Relaxed structures: Fm-3m BaF2(110) on C2/m BaBiO3(111)

2 cells of BaF2(110) on 1 of BaBiO3(111), with [001] along [1-10]; the film is strained by +0.2% and −0.5% in the plane and +0.2% along its normal. The learned potential PET-MAD placed the film on the substrate, for up to three pairs of terminations. DFT then relaxed up to 6 Å on each side of the interface, with the rest of the substrate held and the rest of the film rigid, and the same atoms of each slab alone.

The interface (34 Ba, 16 Bi, 36 F and 48 O atoms), relaxed in r2SCAN+rVV10:
134
Lattice="6.1297 0 0 0.0374 8.7178 0 0 0 57.6" pbc="T T F"
O 1.427 4.092 7.095
O 4.74 4.223 7.29
Ba 6.054 2.254 8.213
Bi 3.014 4.151 8.312
Ba 0.032 6.036 8.323
Bi 3.045 8.529 8.375
O 3.19 2.045 8.62
O 2.83 6.242 8.699
O 4.965 8.451 9.162
O 1.217 3.911 9.816
O 4.282 4.214 10.187
O 1.943 8.624 10.154
O 0.09 6.272 11.185
Bi 6.07 8.513 11.334
Ba 2.95 2.059 11.397
Bi 6.023 4.182 11.426
Ba 2.949 6.283 11.4
O 5.821 2.095 11.601
O 1.617 4.171 12.631
O 4.225 8.228 12.773
O 4.783 4.508 13.098
O 1.262 8.565 13.239
O 3.197 1.941 14.216
Ba 6.014 1.996 14.448
Bi 2.973 4.204 14.474
Ba 6.062 6.412 14.5
Bi 2.992 8.563 14.474
O 2.749 6.466 14.731
O 4.723 8.56 15.709
O 1.164 3.9 15.85
O 1.721 0.18 16.175
O 4.33 4.237 16.316
O 0.173 6.331 17.294
Ba 2.99 6.386 17.525
Ba 3.001 2.084 17.577
Bi 6.06 4.235 17.551
Bi 6.079 8.594 17.551
O 5.818 2.139 17.809
O 1.661 4.233 18.786
O 4.269 8.29 18.927
O 4.827 4.57 19.252
O 1.306 8.627 19.393
O 3.241 2.003 20.371
Ba 6.058 2.058 20.602
Bi 3.017 4.266 20.628
Bi 3.036 8.625 20.628
Ba 6.106 6.474 20.655
O 2.793 6.528 20.886
O 4.767 8.622 21.863
O 1.208 3.962 22.005
O 1.765 0.242 22.33
O 4.374 4.299 22.471
O 0.217 6.393 23.448
Ba 3.045 2.146 23.732
Bi 6.104 4.297 23.706
Ba 3.034 6.447 23.68
Bi 6.123 8.656 23.706
O 5.862 2.201 23.963
O 1.705 4.295 24.941
O 4.314 8.351 25.082
O 4.871 4.632 25.407
O 1.35 8.689 25.548
O 3.26 2.051 26.482
Ba 6.101 2.109 26.677
Ba 0.035 6.55 26.671
Bi 3.077 8.686 26.777
Bi 3.014 4.35 26.878
O 2.892 6.593 26.973
O 4.964 8.675 27.829
O 0.925 4.235 27.889
O 1.802 0.376 28.438
O 4.049 4.408 29.137
O 0.225 6.613 29.403
O 5.856 2.102 29.62
Bi 6.139 8.71 29.601
Bi 6.044 4.33 29.683
Ba 2.998 1.913 30.543
Ba 2.888 6.663 30.473
O 4.495 8.571 30.839
O 1.397 8.7 31.114
F 1.371 6.243 32.949
F 4.358 6.277 32.931
F 4.369 2.167 32.978
F 1.399 2.268 32.997
Ba 5.92 8.582 33.078
Ba 5.923 4.228 33.28
Ba 2.835 2.047 35.196
Ba 2.852 6.424 35.174
F 1.338 8.596 35.247
F 1.318 4.248 35.324
F 4.368 4.235 35.306
F 4.372 8.586 35.264
F 1.306 2.051 37.42
F 4.364 2.061 37.425
F 1.329 6.418 37.415
F 4.376 6.42 37.415
Ba 5.926 8.594 37.432
Ba 5.907 4.24 37.477
Ba 2.832 2.058 39.618
F 1.309 4.238 39.618
F 4.374 4.238 39.618
Ba 2.851 6.417 39.618
F 1.328 8.597 39.618
F 4.393 8.597 39.618
F 1.3 2.058 41.8
F 4.365 2.058 41.8
Ba 5.906 4.238 41.8
F 1.319 6.417 41.8
F 4.383 6.417 41.8
Ba 5.925 8.597 41.8
Ba 2.832 2.058 43.981
F 1.309 4.238 43.981
F 4.374 4.238 43.981
Ba 2.851 6.417 43.981
F 1.328 8.597 43.981
F 4.393 8.597 43.981
Ba 5.907 4.237 46.149
Ba 5.926 8.596 46.149
F 1.309 2.053 46.183
F 4.36 2.059 46.182
F 1.328 6.412 46.183
F 4.379 6.418 46.182
F 1.298 4.237 48.347
F 4.387 4.232 48.348
F 1.317 8.595 48.347
F 4.405 8.591 48.348
Ba 2.833 2.054 48.425
Ba 2.852 6.413 48.425
Ba 5.908 4.231 50.405
Ba 5.926 8.59 50.405
F 1.188 2.047 50.486
F 4.478 2.055 50.488
F 1.207 6.406 50.486
F 4.497 6.414 50.488

The strained slab of Fm-3m BaF2(110) alone (18 Ba and 36 F atoms), relaxed in r2SCAN+rVV10:
54
Lattice="6.1297 0 0 0.0374 8.7178 0 0 0 30.72" pbc="T T F"
F 1.2 2.05 6.685
F 4.463 2.058 6.685
F 1.219 6.409 6.685
F 4.482 6.418 6.685
Ba 5.906 4.233 6.75
Ba 5.925 8.593 6.751
Ba 2.832 2.055 8.746
Ba 2.85 6.415 8.745
F 1.295 4.238 8.815
F 4.387 4.232 8.815
F 1.314 8.596 8.816
F 4.405 8.591 8.815
F 1.304 2.054 10.985
F 4.358 2.061 10.985
Ba 5.905 4.237 11.013
F 1.322 6.412 10.985
F 4.377 6.42 10.985
Ba 5.924 8.595 11.014
Ba 2.83 2.059 13.18
F 1.307 4.239 13.18
F 4.372 4.239 13.18
Ba 2.849 6.418 13.18
F 1.326 8.597 13.18
F 4.391 8.597 13.18
F 1.298 2.059 15.361
F 4.362 2.059 15.361
Ba 5.904 4.239 15.361
F 1.316 6.418 15.361
F 4.381 6.418 15.361
Ba 5.923 8.597 15.361
Ba 2.83 2.059 17.543
F 1.307 4.239 17.543
F 4.372 4.239 17.543
Ba 2.849 6.418 17.543
F 1.326 8.597 17.543
F 4.391 8.597 17.543
F 1.307 2.054 19.745
F 4.358 2.06 19.744
Ba 5.905 4.238 19.711
F 1.325 6.413 19.745
F 4.377 6.419 19.744
Ba 5.923 8.597 19.711
F 1.296 4.237 21.909
F 4.385 4.233 21.91
F 1.315 8.596 21.909
F 4.403 8.591 21.91
Ba 2.831 2.055 21.987
Ba 2.85 6.414 21.987
F 1.186 2.048 24.048
F 4.476 2.056 24.049
Ba 5.906 4.231 23.967
F 1.204 6.407 24.048
F 4.495 6.415 24.049
Ba 5.924 8.59 23.967

The interface (34 Ba, 16 Bi, 36 F and 48 O atoms), relaxed in r2SCAN+rVV10:
134
Lattice="6.1297 0 0 0.0374 8.7178 0 0 0 57.6" pbc="T T F"
O 1.384 8.537 7.225
O 5.198 4.206 7.28
Bi 3.339 4.167 8.113
Ba 0.077 1.999 8.184
O 3.271 1.897 8.314
Ba 0.174 6.297 8.272
Bi 3.009 8.537 8.42
O 3.076 6.429 8.476
O 4.96 8.492 9.21
O 1.153 3.945 9.68
O 4.202 4.19 10.103
O 1.972 8.65 10.2
O 0.086 6.284 11.109
Ba 2.96 2.105 11.335
Bi 6.025 4.185 11.297
Ba 2.962 6.267 11.328
Bi 6.055 8.528 11.322
O 5.798 2.1 11.542
O 1.617 4.171 12.544
O 4.225 8.228 12.686
O 4.783 4.508 13.011
O 1.262 8.565 13.152
O 3.197 1.941 14.13
Ba 6.014 1.996 14.361
Bi 2.973 4.204 14.387
Ba 6.062 6.412 14.413
Bi 2.992 8.563 14.387
O 2.749 6.466 14.644
O 4.723 8.56 15.622
O 1.164 3.9 15.763
O 1.721 0.18 16.088
O 4.33 4.237 16.229
O 0.173 6.331 17.207
Ba 2.99 6.386 17.438
Ba 3.001 2.084 17.49
Bi 6.06 4.235 17.464
Bi 6.079 8.594 17.464
O 5.818 2.139 17.722
O 1.661 4.233 18.699
O 4.269 8.29 18.84
O 4.827 4.57 19.165
O 1.306 8.627 19.307
O 3.241 2.003 20.284
Ba 6.058 2.058 20.515
Bi 3.017 4.266 20.542
Bi 3.036 8.625 20.542
Ba 6.106 6.474 20.568
O 2.793 6.528 20.799
O 4.767 8.622 21.777
O 1.208 3.962 21.918
O 1.765 0.242 22.243
O 4.374 4.299 22.384
O 0.217 6.393 23.362
Ba 3.045 2.146 23.645
Bi 6.104 4.297 23.619
Ba 3.034 6.447 23.593
Bi 6.123 8.656 23.619
O 5.862 2.201 23.876
O 1.705 4.295 24.854
O 4.314 8.351 24.995
O 4.871 4.632 25.32
O 1.35 8.689 25.461
O 3.228 2.061 26.301
Ba 6.093 2.054 26.597
Ba 0.05 6.581 26.593
Bi 2.965 4.326 26.659
O 2.858 6.537 26.695
Bi 3.054 8.68 26.719
O 4.946 8.634 27.743
O 0.968 4.212 27.776
O 1.838 0.271 28.369
O 5.484 2.295 29.264
O 6.066 6.434 29.307
Bi 5.932 4.34 29.526
Bi 5.78 0.007 29.617
Ba 2.774 2.168 30.536
O 4.151 4.463 30.512
Ba 2.602 6.513 30.66
O 4.114 8.63 30.813
O 1.158 4.23 30.984
F 0.935 1.884 32.852
F 0.951 6.674 32.855
F 3.949 2.195 32.971
Ba 5.526 4.3 33
F 3.949 6.421 33.033
Ba 5.384 8.655 33.156
Ba 2.354 2.122 35.119
F 0.849 4.301 35.163
F 3.918 4.284 35.18
Ba 2.378 6.466 35.152
F 3.886 8.657 35.234
F 0.86 8.651 35.254
F 0.831 2.124 37.345
F 3.88 2.118 37.35
Ba 5.425 4.29 37.361
F 0.844 6.456 37.359
F 3.903 6.477 37.355
Ba 5.454 8.656 37.393
Ba 2.359 2.114 39.545
F 0.836 4.293 39.545
F 3.9 4.293 39.545
Ba 2.377 6.473 39.545
F 0.854 8.652 39.545
F 3.919 8.652 39.545
F 0.826 2.114 41.726
F 3.891 2.114 41.726
Ba 5.433 4.293 41.726
F 0.845 6.473 41.726
F 3.91 6.473 41.726
Ba 5.452 8.652 41.726
Ba 2.359 2.114 43.908
F 0.836 4.293 43.908
F 3.9 4.293 43.908
Ba 2.377 6.473 43.908
F 0.854 8.652 43.908
F 3.919 8.652 43.908
F 0.835 2.109 46.11
F 3.886 2.115 46.109
Ba 5.433 4.293 46.076
F 0.854 6.468 46.11
F 3.905 6.474 46.109
Ba 5.452 8.652 46.076
F 0.825 4.292 48.274
F 3.913 4.287 48.275
F 3.932 8.646 48.275
F 0.843 8.651 48.274
Ba 2.359 2.11 48.352
Ba 2.378 6.469 48.352
Ba 5.434 4.287 50.332
Ba 5.453 8.645 50.332
F 0.714 2.103 50.413
F 4.005 2.111 50.414
F 0.733 6.462 50.413
F 4.023 6.47 50.414
